Relaxed structures: CdS0.875Se0.125/Zn0.4375Cd0.5625S0.6875Te0.3125 on InP(110)

Each layer is strained to the substrate's lattice, and an alloy is one quasirandom cell.

Bulk Zn0.4375Cd0.5625S0.6875Te0.3125, strained in its (110) plane (9 Cd, 11 S, 5 Te and 7 Zn atoms), relaxed in r2SCAN+rVV10:
32
Lattice="8.3226 0 0 0 11.77 0 0 0 8.2323" pbc="T T T"
S 6.411 10.201 0.918
S 1.94 4.627 0.961
Cd 4.215 5.794 1.009
Zn 8.277 5.875 1.004
Cd 4.2 11.502 0.986
S 6.4 4.44 1.051
S 1.918 10.292 1.06
Zn 8.286 11.655 1.105
S 8.19 1.465 2.896
Cd 1.891 2.999 2.911
Cd 6.287 8.645 2.899
Te 4.279 1.601 3.05
S 8.291 7.102 3.043
S 4.143 7.327 3.019
Zn 6.447 3.088 3.054
Cd 1.986 8.679 3.057
Cd 0.101 0.066 4.995
S 6.41 4.428 5.111
S 2.005 10.145 5.138
Te 2.005 4.582 5.213
Cd 4.394 6.022 5.183
Zn 8.159 5.997 5.171
Te 6.272 10.101 5.242
Cd 4.002 11.68 5.219
Zn 6.338 3.243 7.207
Te 0.012 1.562 7.317
Te 4.174 1.759 7.279
S 8.179 7.214 7.261
S 4.281 7.462 7.303
Cd 1.979 8.709 7.253
Zn 2.015 3.188 7.402
Zn 6.323 8.641 7.399

A superlattice of the two layers (50 Cd, 50 S, 4 Se, 10 Te and 14 Zn atoms), relaxed in r2SCAN:
128
Lattice="8.3226 0 0 0 11.77 0 0 0 33.1597" pbc="T T T"
S 6.245 4.404 0.921
Cd 4.186 5.89 1.038
Cd 8.302 5.885 0.965
S 6.262 10.077 1.036
S 2.08 4.472 1.124
S 2.087 10.169 1.074
Cd 4.207 11.588 1.168
Cd 8.303 11.596 1.178
Cd 6.245 2.903 3.025
Cd 2.085 2.885 3.123
S 0.023 7.247 3.114
Cd 6.248 8.651 3.132
S 0 1.423 3.168
S 4.168 1.422 3.153
S 4.146 7.251 3.181
Cd 2.081 8.73 3.173
S 2.071 4.347 5.217
S 6.256 4.34 5.161
Cd 0.001 5.82 5.216
S 2.06 10.214 5.239
Se 6.262 10.222 5.227
Cd 4.103 11.715 5.204
Cd 0.058 0.015 5.281
Cd 4.165 5.787 5.26
Se 4.159 1.44 7.348
Cd 2.02 2.958 7.333
Cd 6.303 2.961 7.304
S 0.014 7.259 7.323
S 4.147 7.267 7.333
Cd 2.077 8.76 7.333
S 0.003 1.429 7.38
Cd 6.244 8.701 7.37
S 2.067 4.387 9.419
S 6.251 4.369 9.432
Cd 4.16 5.814 9.419
Cd 8.321 5.842 9.439
S 2.06 10.213 9.431
S 6.259 10.22 9.404
Cd 4.16 11.648 9.46
Cd 0 11.719 9.455
S 4.151 1.459 11.446
Cd 6.242 8.694 11.421
S 0.001 1.446 11.52
Cd 2.073 2.921 11.485
Cd 6.241 2.919 11.54
S 0.007 7.272 11.535
S 4.143 7.276 11.497
Cd 2.069 8.755 11.517
S 2.061 4.407 13.548
Se 6.246 10.24 13.54
Cd 4.083 11.729 13.477
Cd 0.05 0.013 13.617
S 6.242 4.384 13.64
Cd 4.156 5.858 13.614
S 2.05 10.214 13.602
Cd 8.308 5.864 13.655
Se 4.142 1.523 15.578
Cd 1.968 2.994 15.655
S 4.131 7.356 15.678
Cd 6.27 8.731 15.682
Cd 2.004 8.792 15.728
S 8.321 1.393 15.759
Cd 6.33 2.982 15.785
S 8.305 7.226 15.826
S 1.926 4.604 17.609
S 6.402 10.384 17.618
Cd 4.151 11.597 17.593
Zn 8.289 0.05 17.674
Cd 4.179 5.802 17.709
S 1.89 10.393 17.73
Zn 8.303 5.896 17.772
S 6.399 4.5 17.859
S 8.197 1.546 19.537
Cd 6.309 8.747 19.539
Cd 1.896 3.072 19.621
Te 4.286 1.68 19.658
S 4.158 7.412 19.659
Cd 1.997 8.764 19.714
Zn 6.456 3.158 19.806
S 8.302 7.183 19.755
Cd 0.102 0.118 21.616
S 6.414 4.503 21.821
Cd 4.401 6.11 21.832
S 2.019 10.217 21.799
Cd 4.017 11.752 21.828
Te 2.02 4.654 21.909
Zn 8.172 6.069 21.865
Te 6.277 10.158 21.915
Te 4.185 1.795 23.928
Zn 6.345 3.281 23.876
S 8.189 7.284 23.942
Cd 1.992 8.782 23.916
Te 0.026 1.61 23.96
S 4.288 7.526 23.97
Zn 2.035 3.232 24.087
Zn 6.326 8.709 24.084
S 6.415 10.255 25.845
S 6.403 4.489 25.94
S 1.952 4.663 25.885
Cd 4.22 5.853 25.902
Zn 8.288 5.911 25.889
Cd 4.207 11.569 25.897
S 1.925 10.354 25.956
Zn 8.29 11.714 25.992
S 8.195 1.515 27.793
Cd 6.304 8.703 27.838
Cd 1.897 3.053 27.857
Zn 6.451 3.138 27.929
S 8.308 7.148 27.919
S 4.154 7.377 27.92
Cd 1.999 8.732 27.942
Te 4.283 1.652 27.977
Cd 0.09 0.126 29.904
S 6.412 4.468 29.965
Zn 8.166 6.05 30.025
S 1.996 10.207 30.014
Cd 4.379 6.031 30.057
Cd 3.99 11.728 30.145
Te 1.998 4.598 30.192
Te 6.261 10.163 30.178
Zn 6.284 3.258 32.016
S 8.179 7.344 32.026
Cd 2.031 8.75 32.105
Te 0.002 1.643 32.218
S 4.273 7.447 32.189
Te 4.184 1.708 32.275
Zn 6.265 8.683 32.323
Zn 2.065 3.185 32.384
